Relaxed structures: P63mc MoN(10-10) on P42/nmc ZrO2(001)

2 cells of MoN(10-10) on 5 of ZrO2(001), with [1-21-3] along [120]; the film is strained by +0.9% and −0.8% in the plane and +0.4% along its normal. The learned potential PET-MAD placed the film on the substrate, for up to three pairs of terminations. DFT then relaxed up to 6 Å on each side of the interface, with the rest of the substrate held and the rest of the film rigid, and the same atoms of each slab alone.

The strained slab of P63mc MoN(10-10) alone (48 Mo and 48 N atoms), relaxed in r2SCAN+rVV10:
96
Lattice="3.5958 7.1917 0 -7.1917 3.5958 0 0 0 26.88" pbc="T T F"
N -2.827 2.659 6.591
N -3.646 5.384 6.565
N 1.748 7.182 6.565
N -4.625 8.053 6.591
Mo -4.536 3.686 7.321
Mo 0.858 5.484 7.321
Mo -5.378 6.214 7.327
Mo 0.016 8.012 7.327
Mo -1.078 1.773 7.384
Mo -1.96 4.413 7.381
Mo -2.876 7.167 7.384
Mo -3.758 9.807 7.381
N -0.062 3.583 7.803
N -1.86 8.976 7.803
N -6.429 4.454 7.942
N -1.035 6.252 7.942
N -2.371 1.311 8.941
N -3.276 4.01 8.932
N 2.118 5.808 8.932
N -4.169 6.704 8.941
Mo -0.544 0.416 9.623
Mo -1.435 3.128 9.62
Mo -2.342 5.81 9.623
Mo -3.233 8.522 9.62
Mo -4.165 2.217 9.699
Mo 1.228 4.015 9.699
Mo -5.064 4.905 9.734
Mo 0.33 6.703 9.734
N 0.26 2.189 10.547
N -1.538 7.583 10.547
N -6.03 3.091 10.563
N -0.636 4.889 10.563
N -2.715 2.7 11.333
N -4.513 8.094 11.333
N -3.687 5.365 11.36
N 1.707 7.163 11.36
Mo -4.59 3.509 12.077
Mo 0.804 5.307 12.077
Mo -5.529 6.314 12.052
Mo -0.135 8.112 12.052
Mo -0.994 1.714 12.312
Mo -1.933 4.519 12.338
Mo -2.792 7.107 12.312
Mo -3.731 9.912 12.338
N -0.069 3.562 13.044
N -6.301 4.503 13.043
N -0.907 6.301 13.043
N -1.867 8.956 13.044
N -2.462 1.272 13.828
N -4.26 6.665 13.828
N -3.364 3.96 13.859
N 2.03 5.757 13.859
Mo -0.605 0.418 14.557
Mo -1.484 3.053 14.554
Mo -2.403 5.812 14.557
Mo -3.281 8.447 14.554
Mo -4.179 2.15 14.823
Mo 1.215 3.948 14.823
Mo -5.102 4.919 14.818
Mo 0.292 6.717 14.818
N -6.023 3.074 15.535
N -0.629 4.872 15.535
N 0.247 2.17 15.567
N -1.551 7.563 15.567
N -2.783 2.653 16.349
N -4.581 8.047 16.349
N -3.639 5.374 16.353
N 1.755 7.172 16.353
Mo -4.612 3.587 17.124
Mo 0.782 5.385 17.124
Mo -5.489 6.211 17.137
Mo -0.095 8.009 17.137
Mo -1.067 1.772 17.274
Mo -1.939 4.397 17.264
Mo -2.865 7.166 17.274
Mo -3.737 9.791 17.264
N -0.085 3.559 17.976
N -6.426 4.436 17.967
N -1.032 6.234 17.967
N -1.883 8.953 17.976
N -2.381 1.294 19.081
N -3.25 3.998 19.05
N 2.144 5.796 19.05
N -4.179 6.688 19.081
Mo -0.513 0.429 19.52
Mo -4.294 2.197 19.543
Mo -1.404 3.103 19.515
Mo 1.1 3.995 19.543
Mo -5.162 4.821 19.52
Mo -2.311 5.823 19.52
Mo 0.232 6.619 19.52
Mo -3.202 8.497 19.515
N 0.378 2.213 20.272
N -5.961 3.094 20.286
N -0.567 4.892 20.286
N -1.42 7.607 20.272

The interface (48 Mo, 48 N, 70 O and 35 Zr atoms), relaxed in r2SCAN+rVV10:
201
Lattice="3.5958 7.1917 0 -7.1917 3.5958 0 0 0 46.08" pbc="T T F"
O -5.412 3.603 6.859
O -1.817 3.603 6.859
O 1.779 3.603 6.859
O -1.817 7.199 6.859
O 1.779 7.199 6.859
Zr -1.815 1.804 7.806
Zr -5.41 5.4 7.806
Zr -1.815 5.4 7.806
Zr 1.781 5.4 7.806
Zr -1.815 8.995 7.806
O -3.612 1.808 8.744
O -0.016 1.808 8.744
O -3.612 5.404 8.744
O -0.016 5.404 8.744
O -3.612 9 8.744
O -5.41 3.605 9.476
O -1.815 3.605 9.476
O 1.781 3.605 9.476
O -1.815 7.201 9.476
O 1.781 7.201 9.476
Zr -3.615 3.597 10.446
Zr -0.019 3.597 10.446
Zr -3.615 7.193 10.446
Zr -0.019 7.193 10.446
Zr 3.577 7.193 10.446
O -0.006 1.799 11.451
O -3.602 5.395 11.451
O -0.006 5.395 11.451
O -3.602 8.991 11.451
O -0.006 8.991 11.451
O -5.395 3.596 12.056
O -1.799 3.596 12.056
O 1.796 3.596 12.056
O -1.8 7.192 12.056
O 1.796 7.192 12.056
Zr -1.798 1.798 13.066
Zr -5.394 5.394 13.066
Zr -1.798 5.394 13.066
Zr 1.798 5.394 13.066
Zr -1.798 8.99 13.066
O -3.596 1.798 14.107
O 0 1.798 14.107
O -3.596 5.394 14.107
O 0 5.394 14.107
O -3.596 8.99 14.107
O -5.394 3.596 14.625
O -1.798 3.596 14.625
O 1.798 3.596 14.625
O -1.798 7.192 14.625
O 1.798 7.192 14.625
Zr 0 0 15.666
Zr -3.596 3.596 15.666
Zr 0 3.596 15.666
Zr -3.596 7.192 15.666
Zr 0 7.192 15.666
O -3.596 1.798 16.707
O 0 1.798 16.707
O -3.596 5.394 16.707
O 0 5.394 16.707
O -3.596 8.99 16.707
O -5.394 3.596 17.226
O -1.798 3.596 17.226
O 1.798 3.596 17.226
O -1.798 7.192 17.226
O 1.798 7.192 17.226
Zr -1.798 1.798 18.267
Zr -5.394 5.394 18.267
Zr -1.798 5.394 18.267
Zr 1.798 5.394 18.267
Zr -1.798 8.99 18.267
O -0.011 1.785 19.299
O -0.01 5.346 19.306
O -3.585 8.984 19.337
O -0.003 8.955 19.323
O -3.585 5.425 19.351
O -5.388 7.179 19.673
O -5.37 3.615 19.778
O -1.838 3.59 19.787
O 1.782 7.149 19.877
O -1.765 7.178 19.897
Zr -0.004 3.638 20.783
Zr -3.639 7.171 20.808
Zr -3.579 3.668 20.904
Zr -3.573 10.767 20.864
Zr 0.004 7.273 20.959
O -0.04 1.811 21.847
O 0.079 5.418 21.943
O -3.509 1.884 21.96
O 1.764 3.63 22.029
O -3.574 5.457 22.034
O -3.526 8.931 21.98
O -5.463 3.62 22.268
O -1.794 3.697 22.372
O 1.932 7.207 22.543
O -1.628 7.248 22.613
Zr 1.911 5.234 23.302
Zr -5.467 5.502 23.267
Zr -1.702 1.886 23.45
Zr -1.524 5.389 23.531
Zr -1.76 9.135 23.475
O 0.124 2.866 24.071
O -4.69 7.118 24.317
O -4.741 4.084 24.636
O 0.389 5.784 24.571
O -0.06 8.67 24.578
N -3.301 9.188 25.134
N -0.942 0.923 25.32
N -1.8 3.7 25.346
N -2.461 6.28 25.319
Mo 0.09 2.637 26.118
Mo -6.244 3.832 26.124
Mo -4.225 7.326 26.242
Mo -1.591 8.042 26.152
Mo -2.574 1.916 26.326
Mo -3.441 4.526 26.278
Mo -0.784 5.512 26.284
Mo 1.972 6.345 26.271
N 1.052 4.498 26.851
N -5.263 5.556 26.878
N -4.453 2.76 26.95
N 0.176 7.244 27.011
N -1.122 2.358 27.813
N 3.328 6.811 27.795
N -2.901 7.752 27.805
N -2.103 5.021 27.863
Mo -2.996 3.186 28.536
Mo 2.428 4.953 28.509
Mo -3.918 5.991 28.51
Mo 1.489 7.781 28.544
Mo 0.627 1.353 28.678
Mo -0.302 4.174 28.662
Mo -1.164 6.737 28.713
Mo -2.105 9.563 28.723
N 1.567 3.239 29.486
N -4.683 4.17 29.466
N 0.736 5.956 29.47
N -0.235 8.617 29.487
N -0.793 0.961 30.268
N -1.682 3.66 30.286
N -2.618 6.353 30.265
N -3.504 9.052 30.292
Mo 0.169 2.745 30.992
Mo -6.145 3.707 30.995
Mo -0.751 5.505 30.995
Mo -1.629 8.139 30.992
Mo -2.527 1.843 31.261
Mo -3.45 4.612 31.256
Mo 1.944 6.41 31.256
Mo -4.325 7.236 31.261
N -4.404 2.755 31.956
N 0.99 4.553 31.956
N -5.306 5.458 31.988
N 0.088 7.256 31.988
N -1.115 2.357 32.772
N -1.952 5.097 32.77
N 3.442 6.895 32.77
N -2.913 7.751 32.772
Mo -2.978 3.31 33.477
Mo 2.416 5.108 33.477
Mo -3.837 5.898 33.502
Mo 1.557 7.696 33.502
Mo -0.24 4.103 33.737
Mo -2.038 9.497 33.737
Mo 0.618 1.515 33.763
Mo -1.18 6.908 33.763
N 1.625 3.285 34.482
N -4.739 4.154 34.474
N 0.654 5.952 34.474
N -0.173 8.679 34.482
N -0.784 0.982 35.285
N -1.688 3.68 35.272
N -2.582 6.375 35.285
N -3.486 9.073 35.272
Mo 0.148 2.803 36.063
Mo -6.145 3.673 36.071
Mo -0.751 5.471 36.071
Mo -1.649 8.197 36.063
Mo -2.496 1.911 36.199
Mo -3.402 4.604 36.19
Mo 1.992 6.402 36.19
Mo -4.294 7.305 36.199
N -4.34 2.793 36.903
N 1.053 4.591 36.903
N -5.244 5.486 36.901
N 0.15 7.284 36.901
N -1.163 2.355 37.995
N -2.097 5.042 37.974
N 3.297 6.84 37.974
N -2.961 7.749 37.995
Mo -3.031 3.212 38.439
Mo 2.363 5.01 38.439
Mo -3.943 5.946 38.438
Mo 1.451 7.744 38.438
Mo -0.183 4.228 38.468
Mo -6.449 5.046 38.465
Mo -1.055 6.844 38.465
Mo -1.98 9.621 38.468
N 1.471 3.231 39.201
N -4.775 4.149 39.215
N 0.618 5.947 39.215
N -0.327 8.625 39.201

The strained slab of P63mc MoN(10-10) alone (48 Mo and 48 N atoms), relaxed in r2SCAN+rVV10:
96
Lattice="3.5958 7.1917 0 -7.1917 3.5958 0 0 0 26.88" pbc="T T F"
N -0.756 0.982 6.592
N -1.674 3.668 6.581
N -2.554 6.376 6.592
N -3.472 9.062 6.581
Mo 0.03 2.764 7.345
Mo -1.768 8.157 7.345
Mo -2.493 1.899 7.382
Mo -6.247 3.618 7.351
Mo -3.391 4.598 7.379
Mo -0.853 5.415 7.351
Mo 2.003 6.395 7.379
Mo -4.291 7.293 7.382
N -5.27 5.466 7.789
N 0.124 7.264 7.789
N -4.359 2.776 7.857
N 1.035 4.574 7.856
N -1.205 2.336 8.944
N -2.109 5.022 8.943
N 3.285 6.82 8.943
N -3.003 7.729 8.944
Mo -3.032 3.219 9.621
Mo 2.362 5.017 9.621
Mo -3.935 5.916 9.606
Mo 1.458 7.714 9.606
Mo 0.59 1.429 9.704
Mo -0.306 4.132 9.722
Mo -1.208 6.823 9.704
Mo -2.104 9.526 9.722
N 1.547 3.241 10.549
N -0.25 8.635 10.549
N -4.732 4.158 10.55
N 0.661 5.956 10.55
N -0.839 0.95 11.315
N -2.637 6.343 11.315
N -1.721 3.657 11.359
N -3.519 9.051 11.359
Mo 0.145 2.742 12.059
Mo -6.168 3.703 12.062
Mo -0.775 5.501 12.062
Mo -1.653 8.136 12.059
Mo -2.551 1.839 12.328
Mo -3.473 4.608 12.324
Mo 1.921 6.406 12.324
Mo -4.349 7.233 12.328
N -4.428 2.751 13.023
N 0.966 4.549 13.023
N -5.33 5.454 13.055
N 0.064 7.252 13.055
N -1.138 2.354 13.839
N -1.976 5.094 13.838
N 3.418 6.891 13.838
N -2.936 7.747 13.839
Mo -3.001 3.307 14.544
Mo 2.392 5.104 14.544
Mo -3.861 5.894 14.569
Mo 1.533 7.692 14.569
Mo 0.594 1.511 14.83
Mo -0.264 4.1 14.804
Mo -1.204 6.905 14.83
Mo -2.062 9.493 14.804
N 1.601 3.281 15.55
N -4.763 4.15 15.542
N 0.631 5.948 15.542
N -0.197 8.675 15.55
N -1.712 3.676 16.34
N -3.51 9.07 16.34
N -0.808 0.978 16.353
N -2.606 6.372 16.353
Mo 0.125 2.799 17.131
Mo -6.168 3.669 17.138
Mo -0.775 5.467 17.138
Mo -1.673 8.193 17.131
Mo -2.52 1.907 17.267
Mo -3.426 4.6 17.257
Mo 1.968 6.398 17.257
Mo -4.317 7.301 17.267
N -4.364 2.789 17.971
N 1.03 4.587 17.971
N -5.267 5.482 17.968
N 0.127 7.28 17.968
N -2.121 5.038 19.042
N 3.273 6.836 19.042
N -1.187 2.352 19.062
N -2.985 7.745 19.062
Mo 0.719 1.447 19.532
Mo -3.055 3.208 19.507
Mo -0.206 4.224 19.535
Mo 2.339 5.006 19.507
Mo -3.966 5.943 19.505
Mo -1.078 6.841 19.532
Mo 1.427 7.74 19.505
Mo -2.004 9.618 19.535
N 1.448 3.227 20.268
N -4.799 4.145 20.282
N 0.595 5.943 20.282
N -0.35 8.621 20.268
